Relaxed structures from a DFT study of As on N's site in ScAl7N8 (Cm)

They can include metastable forms and reference structures, such as a clean host or a free molecule. Learned potentials proposed many of the starting structures, and made any amorphous part.

A periodic cell (Al28AsN31Sc4, charge +3, atomic moments summing to 1.9 μB), relaxed in r2SCAN:
64
Lattice="-5.0116 6.3218 5.4805 5.0116 6.3218 -5.4805 -5.0257 6.3218 -5.484" pbc="T T T"
Al 0.057 11.051 -8.15
N -0.637 9.476 -7.412
Al -2.512 9.435 -7.277
Al -2.428 12.642 -7.31
N -0.528 12.642 -7.307
Al -0.809 6.32 -5.461
As 1.718 6.32 -5.467
Al -4.973 9.515 -5.487
N -3.061 9.48 -5.476
Sc 0.014 9.452 -5.483
N 2.101 9.512 -5.483
Sc -5.006 12.642 -5.483
N -2.938 12.642 -5.496
Al -4.973 15.769 -5.487
N -3.06 15.804 -5.476
Al -2.456 11.053 -4.618
Al -2.456 14.231 -4.618
N -5.498 8.001 -4.478
Al -2.571 7.973 -4.47
N -5.613 10.967 -4.505
N -0.584 11.136 -4.517
N -5.613 14.317 -4.505
N -5.498 17.283 -4.478
N -0.685 7.848 -4.45
Al 2.744 8.263 -4.314
Al -4.999 11.038 -2.751
N -3.075 11.021 -2.788
Al 0.048 11.036 -2.77
Al -5 14.246 -2.751
N -3.076 14.263 -2.788
N -3.076 4.718 -2.676
N 1.946 4.721 -2.685
Al 0.021 4.759 -2.722
Al -4.954 7.911 -2.67
N -3.076 7.922 -2.676
Al 0.021 7.881 -2.722
N 1.946 7.92 -2.685
Al -2.357 12.642 -2.275
N -0.555 12.642 -1.969
N -0.604 6.32 -1.931
N -5.647 9.487 -1.932
Al -7.545 12.642 -1.938
N -5.614 12.642 -1.872
Al -2.408 3.154 -1.828
N -0.509 3.152 -1.826
Al -2.485 6.32 -1.83
Al -7.522 9.527 -1.796
Al -2.407 9.486 -1.828
N -0.508 9.488 -1.826
Al -4.99 6.32 0.019
N -3.042 6.32 0.004
Sc -4.997 9.51 -0.002
N -2.91 9.45 -0.003
Sc -9.991 12.642 -0.015
N -7.849 12.642 -0.01
Al -2.455 4.78 0.924
Al -2.455 7.86 0.924
N -5.595 7.825 0.964
Al -7.582 10.989 1.01
N -5.696 11.114 1.03
Al -2.268 10.699 1.167
N -3.077 4.737 2.725
Al -4.963 7.926 2.711
N -3.077 7.903 2.725

A periodic cell (Al28AsN31Sc4, charge +6), relaxed in r2SCAN:
64
Lattice="-5.0116 6.3218 5.4805 5.0116 6.3218 -5.4805 -5.0257 6.3218 -5.484" pbc="T T T"
Al 0.047 11.007 -8.191
N -0.628 9.44 -7.458
Al -2.489 9.437 -7.385
Al -2.419 12.588 -7.324
N -0.525 12.581 -7.298
Al -2.675 15.849 -7.211
Al -4.806 9.535 -5.659
N -2.792 6.325 -5.475
N -2.905 9.511 -5.528
Sc -0.151 9.488 -5.521
N -2.988 12.634 -5.522
Al -5.025 15.742 -5.448
N -3.108 15.778 -5.438
N 2.11 9.274 -5.334
As 1.694 7.49 -4.709
Al -2.437 11.094 -4.6
Al -2.495 14.197 -4.584
N -0.138 7.663 -4.532
N -5.087 8.029 -4.483
Al -3.028 7.953 -4.51
N -5.749 10.77 -4.503
N -0.567 11.157 -4.501
N -5.641 14.258 -4.521
N -5.579 17.284 -4.502
N 2.022 7.89 -2.87
Al 0.024 4.732 -2.779
N -3.104 11.005 -2.782
Al 0.006 11.048 -2.75
Al -5.012 14.2 -2.762
N 1.932 4.735 -2.746
N -2.959 7.885 -2.662
Al -4.999 11.04 -2.736
N -3.104 14.213 -2.74
N -3.08 4.659 -2.64
Al -4.823 7.77 -2.584
Al -0.048 7.854 -2.648
Al -2.426 12.615 -2.207
N -5.774 9.385 -2.099
Al -7.526 12.648 -1.964
N -0.513 3.138 -1.862
N -0.582 6.273 -1.918
N -5.612 12.594 -1.874
N -0.633 12.628 -1.944
Al -2.407 3.079 -1.813
Al -2.453 6.257 -1.831
Al -2.394 9.483 -1.825
N -0.487 9.468 -1.829
Sc -5.064 9.478 -0.076
Sc -0.04 6.237 0.033
Al -5.014 6.329 0.017
N -3.07 6.322 -0.026
N -2.975 9.476 -0.039
Al -5.832 12.569 -0.017
Sc 0.039 12.58 -0.047
Al -2.636 4.831 0.918
N -5.629 7.826 0.942
Al -2.491 7.881 0.899
Al -7.556 10.947 1.05
N -5.687 11.066 0.985
Al -2.353 10.752 1.093
Al -1.462 2.76 1.599
N -3.111 4.72 2.735
Al -4.993 7.892 2.687
N -3.105 7.883 2.704

A periodic cell (Al28AsN31Sc4, charge +5, atomic moments summing to 0.6 μB), relaxed in r2SCAN:
64
Lattice="-5.0116 6.3218 5.4805 5.0116 6.3218 -5.4805 -5.0257 6.3218 -5.484" pbc="T T T"
Al 0.045 11.014 -8.175
N -0.631 9.438 -7.442
Al -2.5 9.453 -7.359
Al -2.422 12.646 -7.313
N -0.522 12.582 -7.286
Al -2.649 15.866 -7.167
Al -4.864 9.521 -5.626
N -2.805 6.342 -5.47
N -2.946 9.517 -5.513
Sc -0.119 9.452 -5.505
N -2.991 12.626 -5.499
Al -5.023 15.735 -5.463
N 2.12 9.258 -5.417
N -3.112 15.801 -5.404
As 1.729 7.369 -5.089
N -0.047 7.598 -4.572
Al -2.437 11.094 -4.58
Al -2.492 14.198 -4.59
N -5.125 8.003 -4.472
Al -3.071 7.963 -4.499
N -5.779 10.745 -4.494
N -0.559 11.137 -4.503
N -5.644 14.257 -4.526
N -5.57 17.273 -4.493
Al 0.038 4.752 -2.781
Al -5.01 11.015 -2.752
N -3.107 11.017 -2.769
Al -5.012 14.207 -2.772
N -3.104 14.247 -2.785
N 1.942 4.754 -2.731
N -2.977 7.893 -2.656
Al 0.132 7.853 -2.681
N 2.059 7.967 -2.689
Al -0.006 11.049 -2.743
N -3.078 4.695 -2.64
Al -4.834 7.782 -2.569
N -5.75 9.395 -2.075
Al -2.501 12.65 -2.115
Al -7.533 12.658 -1.968
Al -2.403 3.106 -1.853
N -0.51 3.151 -1.868
N -0.557 6.303 -1.93
N -5.628 12.59 -1.905
N -0.665 12.636 -1.945
Al -2.429 6.286 -1.831
Al -2.382 9.482 -1.832
N -0.487 9.455 -1.847
Sc -5.046 9.483 -0.066
Sc 0.025 12.569 -0.051
Sc -0.042 6.227 0.034
Al -5.007 6.314 0.02
N -3.057 6.315 -0.02
N -2.957 9.485 -0.032
Al -5.841 12.561 -0.04
Al -2.619 4.815 0.933
N -5.619 7.818 0.935
Al -2.49 7.883 0.906
N -5.691 11.068 0.984
Al -2.344 10.764 1.11
Al -7.558 10.964 1.055
Al -1.611 2.611 1.629
N -3.122 4.734 2.749
Al -5.007 7.893 2.69
N -3.113 7.898 2.71

A periodic cell (Al28AsN31Sc4), relaxed in r2SCAN:
64
Lattice="-5.0116 6.3218 5.4805 5.0116 6.3218 -5.4805 -5.0257 6.3218 -5.484" pbc="T T T"
Al -0.046 11.018 -8.265
N -0.651 9.493 -7.404
Al -2.508 9.455 -7.321
Al -2.485 12.645 -7.343
N -0.506 12.645 -7.342
N -2.921 6.323 -5.484
N 1.969 6.323 -5.482
Al -5.009 9.502 -5.479
N -3.054 9.488 -5.48
Sc 0.027 9.512 -5.513
N 2.087 9.498 -5.514
N -2.78 12.645 -5.476
Al -5.009 15.788 -5.478
N -3.054 15.801 -5.479
Al 0.023 6.323 -5.443
Al -0.114 12.644 -5.426
Sc -4.789 12.644 -5.025
Al 2.576 7.926 -4.593
Al -2.473 7.895 -4.536
N -0.578 7.851 -4.529
N -5.604 7.99 -4.547
Al -2.429 11.032 -4.536
N -0.586 11.122 -4.471
Al -2.428 14.258 -4.536
N -5.603 17.3 -4.547
N -5.644 10.926 -4.436
N -5.643 14.363 -4.436
Al 0.147 4.543 -2.825
N -3.168 4.691 -2.76
N 2.018 4.704 -2.779
N 2.018 7.942 -2.778
Al -5.058 7.951 -2.785
N -3.168 7.955 -2.76
Al 0.146 8.102 -2.825
Al -5.004 11.01 -2.691
N -3.101 11.054 -2.746
Al 0.043 11.123 -2.734
N -3.1 14.235 -2.747
Al -5.004 14.28 -2.69
Al -2.436 3.172 -1.855
N -5.662 9.475 -1.923
Al -2.435 9.473 -1.855
Al -2.524 12.644 -1.857
N -0.646 12.645 -1.945
N -0.519 3.078 -1.848
Al -2.93 6.323 -1.802
Al -7.519 9.513 -1.841
N -0.519 9.567 -1.847
Al -7.442 12.645 -1.83
N -5.53 12.645 -1.83
As -0.635 6.322 -1.73
Sc -4.984 9.456 -0.032
N -2.925 9.47 -0.034
Sc -10.008 12.645 -0.03
N -3.212 6.324 0.078
Al -2.484 4.757 0.927
Al -2.483 7.89 0.927
Al -2.436 11.042 0.887
Al -7.485 11.073 0.945
N -5.597 7.845 1.009
N -5.59 11.117 0.951
Al -4.968 7.845 2.747
N -3.071 4.77 2.761
N -3.07 7.875 2.762

A periodic cell (Al28AsN31Sc4, charge +2), relaxed in r2SCAN:
64
Lattice="-5.0116 6.3218 5.4805 5.0116 6.3218 -5.4805 -5.0257 6.3218 -5.484" pbc="T T T"
Al -0.093 10.948 -8.264
N -0.608 9.39 -7.433
Al -2.425 9.369 -7.277
Al -2.396 12.647 -7.311
N -0.423 12.638 -7.298
Sc -5.002 6.339 -5.478
N -3.042 9.493 -5.472
N 2.103 9.496 -5.479
Sc 0.042 9.579 -5.538
N -2.956 12.651 -5.508
Al -4.962 15.786 -5.468
N -2.917 6.332 -5.443
N 1.981 6.322 -5.446
Al 0.063 6.428 -5.447
Al -4.982 9.465 -5.422
N -2.991 15.826 -5.45
Al 2.586 7.931 -4.562
N -5.592 17.276 -4.555
Al -2.478 7.934 -4.516
N -0.563 7.935 -4.548
N -5.603 7.997 -4.483
N -5.578 11.002 -4.496
Al -2.484 11.077 -4.53
N -0.612 11.178 -4.472
Al -2.479 14.21 -4.529
N -5.594 14.268 -4.541
N -0.612 5.033 -4.154
Al 0.211 8.18 -2.864
Al -4.966 14.182 -2.758
N -3.235 4.629 -2.719
N 2.145 4.677 -2.716
N 2.051 7.932 -2.725
Al -5.054 8.007 -2.736
N -3.181 7.976 -2.736
N -3.075 11.049 -2.721
Al -4.962 11.066 -2.725
Al 0.027 11.099 -2.724
N -3.072 14.203 -2.73
Al 0.369 4.301 -2.641
As -0.855 6.169 -2.477
N -5.628 9.541 -1.87
N -0.63 12.608 -1.912
N -0.513 2.982 -1.773
Al -2.447 3.125 -1.829
Al -3.145 6.303 -1.836
Al -7.487 9.533 -1.82
Al -2.476 9.481 -1.817
N -0.527 9.512 -1.81
Al -7.442 12.623 -1.804
N -5.531 12.62 -1.782
Al -2.504 12.626 -1.839
Sc -0.001 6.294 -0.081
N -3.09 6.323 0.047
N -3.018 9.486 0.017
Al -5.036 6.351 0.101
Sc -5.092 9.598 0.071
Al -2.475 7.911 0.938
Al -2.421 11.039 0.898
Al -2.45 4.741 0.951
N -5.6 7.872 0.993
Al -7.595 11.09 1.013
N -3.072 4.756 2.762
Al -4.968 7.784 2.755
N -3.062 7.852 2.759

A periodic cell (Al28AsN31Sc4, charge +4), relaxed in r2SCAN:
64
Lattice="-5.0116 6.3218 5.4805 5.0116 6.3218 -5.4805 -5.0257 6.3218 -5.484" pbc="T T T"
Al -0.054 10.964 -8.308
Al -2.474 12.64 -7.397
N -0.379 12.657 -7.364
Al -2.565 9.466 -7.335
N -0.708 9.563 -7.336
N -3.055 9.435 -5.496
Sc 0.006 9.439 -5.463
N 2.057 9.477 -5.534
Al -0.63 12.635 -5.469
N -2.6 12.66 -5.504
Al -4.994 15.818 -5.46
N -3.039 15.844 -5.512
Al 0.028 6.304 -5.444
N -5.577 11.069 -4.746
Al -2.485 7.847 -4.552
Al 2.542 7.905 -4.607
N -5.639 8.022 -4.559
Al -2.398 10.917 -4.566
N -0.537 11.098 -4.493
Al -2.328 14.421 -4.542
N -5.652 17.314 -4.545
N -0.599 7.753 -4.412
Sc -4.364 12.822 -4.434
N -5.571 14.419 -4.387
Al 0.023 4.536 -2.792
N -3.164 4.679 -2.787
N -3.134 7.94 -2.768
Al -5.044 8.01 -2.842
Al 0.123 8.081 -2.78
N -3.159 11.089 -2.839
N -3.139 14.207 -2.821
N 1.896 4.762 -2.738
N 1.959 7.889 -2.748
Al -5.053 11.015 -2.696
Al 0.068 11.098 -2.746
Al -5.077 14.385 -2.608
N -5.69 9.497 -1.992
N -0.64 12.617 -1.986
N -0.543 3.023 -1.882
Al -2.458 3.147 -1.872
Al -3.335 6.309 -1.895
Al -7.546 9.512 -1.86
Al -2.451 9.48 -1.867
Al -2.509 12.643 -1.871
Al -7.456 12.656 -1.864
N -5.526 12.662 -1.879
N -0.53 9.509 -1.831
As -0.848 5.96 -0.851
N -2.627 6.329 -0.163
Al 0.049 3.108 -0.073
Sc -4.968 9.511 -0.065
N -2.931 9.494 -0.055
N -7.963 12.644 -0.05
N -3.057 12.649 -0.033
Sc -0.008 12.649 -0.044
Al -2.504 4.695 0.893
Al -2.387 7.965 0.912
Al -7.504 11.107 0.912
Al -2.485 11.066 0.888
N -5.51 7.864 0.95
N -5.617 11.145 1.002
N -3.037 4.766 2.692
Al -4.926 7.81 2.702
N -3.042 7.877 2.701

A periodic cell (Al28AsN31Sc4, charge -2), relaxed in r2SCAN:
64
Lattice="-5.0116 6.3218 5.4805 5.0116 6.3218 -5.4805 -5.0257 6.3218 -5.484" pbc="T T T"
Al -0.028 11.008 -8.204
N -0.625 9.486 -7.367
Al -2.473 9.453 -7.286
Al -2.483 12.624 -7.302
N -0.504 12.635 -7.308
N 2.181 9.49 -5.565
N -2.975 6.307 -5.471
N 1.99 6.31 -5.47
N -3.089 9.489 -5.466
N -2.886 12.655 -5.458
N -3.053 15.8 -5.464
Al 0.028 6.322 -5.446
Sc 0.083 9.534 -5.353
Al -0.071 12.658 -5.434
Al -5.021 15.793 -5.425
Sc -4.892 12.645 -5.11
N -0.669 7.784 -4.604
Al 2.576 7.941 -4.568
N -5.587 7.959 -4.558
Al -2.507 7.884 -4.53
Al -2.48 11.052 -4.53
N -0.676 11.226 -4.518
Al -2.452 14.234 -4.534
N -5.607 17.298 -4.475
N -5.637 10.906 -4.444
N -5.643 14.359 -4.392
Al 0.25 8.397 -2.993
Al 0.147 4.556 -2.814
Al -5.085 7.928 -2.777
Al 0.102 10.952 -2.833
N -3.143 4.698 -2.75
N 2.019 4.69 -2.744
N 2.13 7.884 -2.731
N -3.194 7.956 -2.734
Al -5.011 11.019 -2.698
N -3.118 11.041 -2.723
N -3.079 14.225 -2.737
Al -4.985 14.279 -2.651
N -0.615 12.589 -1.993
N -0.505 3.076 -1.87
Al -2.418 3.164 -1.873
As -0.564 6.492 -1.9
Al -7.517 9.512 -1.851
N -5.653 9.478 -1.925
Al -2.488 12.62 -1.863
Al -2.851 6.328 -1.793
Al -2.457 9.473 -1.806
N -5.513 12.643 -1.818
Al -7.423 12.67 -1.789
N -0.606 9.604 -1.688
Sc -0.01 12.595 -0.057
Al -0.005 3.156 -0.002
Sc -5.011 9.458 -0.027
N -2.966 9.461 0.026
N -3.164 6.311 0.094
Al -2.437 11.032 0.929
Al -7.49 11.078 0.948
Al -2.487 4.702 0.972
N -5.607 7.842 1.001
Al -2.48 7.893 0.969
N -5.595 11.111 0.951
Al -4.966 7.816 2.743
N -2.985 4.826 2.812
N -3.067 7.883 2.789

A periodic cell (Al28AsN31Sc4, charge -1, atomic moments summing to 0.5 μB), relaxed in r2SCAN:
64
Lattice="-5.0116 6.3218 5.4805 5.0116 6.3218 -5.4805 -5.0257 6.3218 -5.484" pbc="T T T"
Al -0.059 11.027 -8.269
N -0.645 9.486 -7.416
Al -2.502 9.454 -7.334
Al -2.49 12.65 -7.335
N -0.511 12.647 -7.336
N -2.958 6.339 -5.497
Al 0.019 6.331 -5.461
N 1.977 6.324 -5.485
Al -5.015 9.498 -5.465
N -3.053 9.488 -5.483
Sc 0.018 9.513 -5.525
N 2.071 9.497 -5.497
N -2.836 12.635 -5.478
N -3.075 15.796 -5.484
Al -0.092 12.63 -5.445
Sc -4.844 12.636 -5.096
Al 2.577 7.927 -4.581
N -5.591 17.312 -4.561
Al -2.479 7.891 -4.545
N -0.583 7.858 -4.539
N -5.604 7.992 -4.517
Al -2.441 11.043 -4.544
N -0.591 11.12 -4.485
Al -2.455 14.242 -4.545
N -5.636 14.366 -4.456
N -5.645 10.923 -4.422
Al 0.205 4.355 -2.963
N -3.182 4.689 -2.763
N 2.076 4.725 -2.768
N -3.152 7.946 -2.764
N 2.019 7.949 -2.771
Al -5.048 7.955 -2.757
Al 0.144 8.081 -2.825
N -3.092 11.058 -2.751
Al -4.997 11.006 -2.677
Al 0.043 11.129 -2.745
N -3.108 14.237 -2.746
Al -5.004 14.274 -2.71
N -0.632 12.665 -1.978
N -5.641 9.477 -1.896
Al -2.426 9.475 -1.875
N -0.511 9.558 -1.871
Al -2.508 12.653 -1.868
N -0.564 3.051 -1.781
Al -2.448 3.172 -1.845
As -0.575 6.218 -1.842
Al -2.875 6.315 -1.811
Al -7.495 9.511 -1.829
Al -7.441 12.635 -1.828
N -5.528 12.65 -1.842
N -2.865 9.467 -0.072
Al 0.005 9.475 -0.011
N -3.184 6.327 0.071
Sc -4.948 9.45 0.074
Al -2.482 4.751 0.935
Al -2.478 7.91 0.932
Al -2.43 11.027 0.888
Al -7.514 11.083 0.927
N -5.66 11.175 0.893
N -5.645 7.778 0.98
Al -4.952 7.908 2.692
N -3.07 4.762 2.762
N -3.041 7.855 2.766
Sc -5.009 6.347 5.432

A periodic cell (Al28AsN31Sc4, charge +1, atomic moments summing to 0.8 μB), relaxed in r2SCAN:
64
Lattice="-5.0116 6.3218 5.4805 5.0116 6.3218 -5.4805 -5.0257 6.3218 -5.484" pbc="T T T"
Al -0.057 10.962 -8.266
N -0.639 9.44 -7.41
Al -2.485 9.426 -7.3
Al -2.409 12.641 -7.331
N -0.423 12.64 -7.316
N -2.907 6.319 -5.456
N 1.975 6.319 -5.459
Al -4.987 9.482 -5.462
N -3.037 9.481 -5.466
Sc 0.012 9.502 -5.508
N 2.077 9.495 -5.489
N -2.846 12.641 -5.492
Al -4.986 15.799 -5.462
N -3.036 15.801 -5.466
Al 0.037 6.32 -5.433
Al -0.079 12.641 -5.374
Sc -4.89 12.64 -5.338
Al 2.576 7.922 -4.584
N -0.565 7.839 -4.473
Al -2.477 7.898 -4.51
N -5.609 7.993 -4.536
N -5.606 10.971 -4.481
Al -2.454 11.045 -4.52
N -0.597 11.123 -4.463
Al -2.453 14.237 -4.52
N -5.605 14.31 -4.481
N -5.608 17.288 -4.537
Al 0.214 4.462 -2.8
Al -5.069 7.997 -2.785
Al 0.212 8.176 -2.801
N -3.193 4.66 -2.749
N 2.056 4.706 -2.741
N 2.056 7.932 -2.741
N -3.193 7.979 -2.749
Al -4.979 11.056 -2.716
N -3.082 11.058 -2.726
Al 0.043 11.127 -2.72
Al -4.979 14.227 -2.716
N -3.082 14.225 -2.726
As -0.826 6.318 -2.041
N -5.65 9.52 -1.929
N -0.631 12.641 -1.92
N -0.511 3.067 -1.818
Al -2.442 3.157 -1.836
Al -3.151 6.319 -1.808
Al -7.496 9.534 -1.82
Al -2.441 9.482 -1.836
N -0.511 9.571 -1.818
Al -7.434 12.641 -1.811
N -5.527 12.641 -1.803
Al -2.509 12.641 -1.837
Sc -5 9.459 -0.026
N -2.934 9.464 -0.009
Sc -9.998 12.641 -0.006
N -3.168 6.319 0.085
Al -2.472 4.745 0.943
Al -2.472 7.892 0.942
Al -2.435 11.038 0.896
N -5.607 7.837 1.018
Al -7.488 11.062 0.97
N -5.576 11.122 1.009
N -3.066 4.769 2.766
Al -4.968 7.832 2.761
N -3.065 7.869 2.766

A periodic cell (Al28AsN31Sc4, charge +3, atomic moments summing to 0.6 μB), relaxed in r2SCAN:
64
Lattice="-5.0116 6.3218 5.4805 5.0116 6.3218 -5.4805 -5.0257 6.3218 -5.484" pbc="T T T"
Al -0.086 10.93 -8.248
N -0.604 9.38 -7.404
Al -2.43 9.374 -7.28
Al -2.361 12.643 -7.297
N -0.389 12.639 -7.296
Sc -5.01 6.329 -5.477
Al 0.089 6.37 -5.484
N -3.016 9.482 -5.468
Sc -0.015 9.503 -5.491
N 2.049 9.481 -5.468
N -2.981 12.643 -5.522
Al -4.96 15.781 -5.454
N -2.999 15.809 -5.46
N -2.925 6.323 -5.442
N 1.992 6.318 -5.449
Al -4.965 9.48 -5.432
Al 2.599 7.926 -4.574
Al -2.543 7.917 -4.498
N -5.594 8.01 -4.504
N -5.582 11.018 -4.526
Al -2.491 11.084 -4.535
N -0.605 11.152 -4.48
Al -2.487 14.195 -4.534
N -5.589 14.255 -4.544
N -5.582 17.267 -4.537
N -0.582 7.798 -4.407
N -0.605 4.987 -4.222
Al 0.299 8.232 -2.803
Al -4.961 14.18 -2.764
Al 0.372 4.344 -2.691
N -3.219 4.627 -2.719
N 2.147 4.695 -2.711
As -0.926 6.232 -2.701
N 2.096 7.927 -2.714
Al -5.077 8.03 -2.747
N -3.206 7.998 -2.725
Al -4.96 11.085 -2.749
N -3.072 11.06 -2.728
Al 0.028 11.114 -2.724
N -3.07 14.206 -2.733
Al -3.231 6.316 -1.855
N -5.624 9.566 -1.887
N -0.626 12.626 -1.915
Al -2.471 3.126 -1.82
N -0.52 3.054 -1.779
Al -2.487 9.494 -1.815
N -0.528 9.512 -1.797
Al -7.467 9.555 -1.811
Al -7.452 12.632 -1.807
N -5.537 12.631 -1.788
Al -2.499 12.633 -1.848
Sc -0.042 6.306 -0.143
N -3.06 6.32 0.019
N -3.009 9.488 0.021
Sc -5.083 9.553 0.045
Al -5.019 6.333 0.112
Al -2.462 4.733 0.941
Al -2.472 7.909 0.935
Al -2.407 11.035 0.897
N -5.606 7.848 0.993
Al -7.616 11.063 0.991
N -3.075 4.757 2.757
Al -4.975 7.811 2.755
N -3.07 7.865 2.755

A periodic cell (Al28AsN31Sc4, charge +6), relaxed in r2SCAN:
64
Lattice="-5.0116 6.3218 5.4805 5.0116 6.3218 -5.4805 -5.0257 6.3218 -5.484" pbc="T T T"
Al -0.027 10.954 -8.335
N -0.704 9.506 -7.458
Al -2.438 12.644 -7.407
N -0.369 12.644 -7.379
Al -2.555 9.477 -7.334
Al -2.555 15.811 -7.334
Sc 0.023 9.421 -5.56
Al 0.039 6.322 -5.461
N -3.05 9.442 -5.508
N 2.064 9.467 -5.541
N -2.553 12.643 -5.495
Al -0.561 12.643 -5.464
N -3.05 15.845 -5.507
N -5.618 11.185 -4.679
N -5.618 14.102 -4.679
Al -2.494 7.845 -4.56
Al 2.554 7.91 -4.601
N -5.625 8.063 -4.576
Al -2.293 10.836 -4.579
Al -2.293 14.452 -4.578
N -5.625 17.224 -4.575
N -0.604 7.784 -4.48
N -0.462 11.079 -4.519
Sc -4.028 12.645 -4.155
Al 0.12 4.532 -2.867
Al -5.039 8.012 -2.855
Al 0.12 8.112 -2.866
N -3.173 11.095 -2.867
N -3.174 14.192 -2.867
N -3.13 4.703 -2.766
N -3.131 7.941 -2.766
N 1.941 4.768 -2.748
N 1.941 7.876 -2.748
Al -5.166 10.985 -2.688
Al 0.067 11.108 -2.739
Al -5.169 14.302 -2.688
N -5.715 9.46 -1.977
N -0.635 12.644 -1.976
N -0.548 3.147 -1.867
Al -2.464 3.173 -1.873
Al -3.34 6.322 -1.893
Al -2.462 9.47 -1.874
N -0.547 9.497 -1.867
N -5.546 12.644 -1.884
Al -7.487 12.644 -1.837
Al -2.483 12.644 -1.825
As -0.937 6.32 -0.425
Al 0.043 3.19 -0.055
N -2.764 6.321 -0.085
Sc -4.989 9.545 -0.079
N -2.947 9.499 -0.061
Al 0.044 9.453 -0.054
N -7.988 12.644 -0.038
N -3.036 12.644 -0.024
Sc -0.02 12.644 -0.019
Al -2.589 4.663 0.935
Al -2.587 7.98 0.933
Al -7.506 11.121 0.919
Al -2.457 11.056 0.879
N -5.474 7.886 0.961
N -5.616 11.182 1
N -3.049 4.755 2.731
Al -4.944 7.858 2.741
N -3.048 7.889 2.73

A periodic cell (Al28AsN31Sc4, charge +5, atomic moments summing to 0.7 μB), relaxed in r2SCAN:
64
Lattice="-5.0116 6.3218 5.4805 5.0116 6.3218 -5.4805 -5.0257 6.3218 -5.484" pbc="T T T"
Al -0.041 10.967 -8.319
N -0.707 9.544 -7.395
Al -2.463 12.645 -7.407
N -0.381 12.656 -7.369
Al -2.562 9.469 -7.338
Al -2.541 15.831 -7.331
Al 0.035 6.312 -5.453
N -3.048 9.443 -5.501
Sc 0.01 9.433 -5.512
N 2.055 9.469 -5.535
Al -0.612 12.642 -5.465
N -2.592 12.654 -5.51
Al -4.986 15.797 -5.487
N -3.041 15.847 -5.507
N -5.601 11.095 -4.718
Al -2.491 7.847 -4.559
Al 2.544 7.903 -4.609
N -5.636 8.035 -4.562
Al -2.359 10.892 -4.568
Al -2.315 14.437 -4.556
N -5.641 17.276 -4.555
N -0.508 11.091 -4.505
N -5.575 14.298 -4.493
N -0.602 7.769 -4.449
Sc -4.22 12.741 -4.302
N -3.173 11.101 -2.853
Al 0.068 4.546 -2.821
N -3.145 4.694 -2.776
N -3.133 7.943 -2.77
Al -5.043 8.015 -2.845
Al 0.128 8.115 -2.838
N -3.153 14.206 -2.838
N 1.916 4.764 -2.743
N 1.952 7.891 -2.749
Al -5.088 11.004 -2.674
Al 0.065 11.105 -2.743
Al -5.112 14.355 -2.643
N -5.698 9.484 -1.979
N -0.638 12.634 -1.983
N -0.542 3.083 -1.871
Al -2.461 3.16 -1.87
Al -3.353 6.321 -1.898
Al -2.455 9.474 -1.869
Al -2.5 12.649 -1.86
Al -7.469 12.652 -1.851
N -5.535 12.658 -1.88
N -0.536 9.503 -1.845
As -0.903 6.019 -0.685
Al 0.054 3.129 -0.061
N -2.685 6.318 -0.137
Sc -4.971 9.524 -0.061
N -2.934 9.491 -0.057
N -7.974 12.645 -0.044
N -3.047 12.644 -0.034
Sc -0.013 12.644 -0.034
Al -2.553 4.674 0.92
Al -2.438 7.964 0.916
Al -7.503 11.114 0.915
Al -2.474 11.061 0.88
N -5.5 7.874 0.956
N -5.615 11.165 1.005
N -3.046 4.763 2.712
Al -4.928 7.833 2.713
N -3.041 7.882 2.706

A periodic cell (Al28AsN31Sc4), relaxed in r2SCAN:
64
Lattice="-5.0116 6.3218 5.4805 5.0116 6.3218 -5.4805 -5.0257 6.3218 -5.484" pbc="T T T"
Al 0.021 11.073 -8.23
N -0.625 9.482 -7.482
Al -2.483 9.503 -7.384
Al -2.439 12.667 -7.294
Al -2.522 15.798 -7.31
N -0.52 12.614 -7.211
Sc -4.773 18.558 -5.741
Al -4.849 9.656 -5.616
N -2.926 9.548 -5.509
Sc -0.135 9.513 -5.525
N 1.938 9.507 -5.497
Sc -5.023 12.661 -5.473
N -2.957 12.67 -5.467
Al -5.01 15.752 -5.425
N -3.057 15.823 -5.448
As -5.575 7.807 -4.602
Al 2.17 7.867 -4.561
N -0.568 7.828 -4.476
Al -2.51 7.898 -4.53
N -5.606 10.98 -4.52
Al -2.45 11.125 -4.523
N -0.591 11.173 -4.49
Al -2.456 14.225 -4.526
N -5.622 14.295 -4.486
N -5.632 17.243 -4.49
Al 0.051 4.805 -2.755
Al -4.982 11.021 -2.754
Al 0.024 11.06 -2.787
N -3.086 4.751 -2.721
N 1.954 4.79 -2.729
N -2.994 7.927 -2.654
Al -0.028 7.903 -2.693
N 1.863 7.896 -2.675
N -3.085 11.039 -2.734
Al -4.963 14.246 -2.749
N -3.066 14.254 -2.721
Al -4.874 7.891 -2.492
N -0.667 12.62 -2.006
N -0.526 3.228 -1.889
N -0.623 6.322 -1.918
N -5.64 9.492 -1.884
N -5.528 12.643 -1.894
Al -7.399 12.661 -1.884
Al -2.456 3.179 -1.809
Al -2.485 6.307 -1.809
Al -2.418 9.515 -1.796
N -0.517 9.519 -1.794
Al -2.539 12.645 -1.827
N -3.024 6.318 0.039
Sc -4.995 9.509 0.046
N -2.937 9.485 0.014
N -7.776 12.625 -0.03
Al -5.121 12.629 -0.014
N -3.202 12.588 -0.029
Al -4.966 6.321 0.078
Al -2.474 4.699 0.934
Al -2.471 7.917 0.949
Al -2.472 11.09 0.926
N -5.591 7.825 0.994
Al -7.434 11.059 0.983
N -5.596 11.156 1.007
N -3.075 4.757 2.766
Al -5.005 7.895 2.77
N -3.088 7.898 2.76
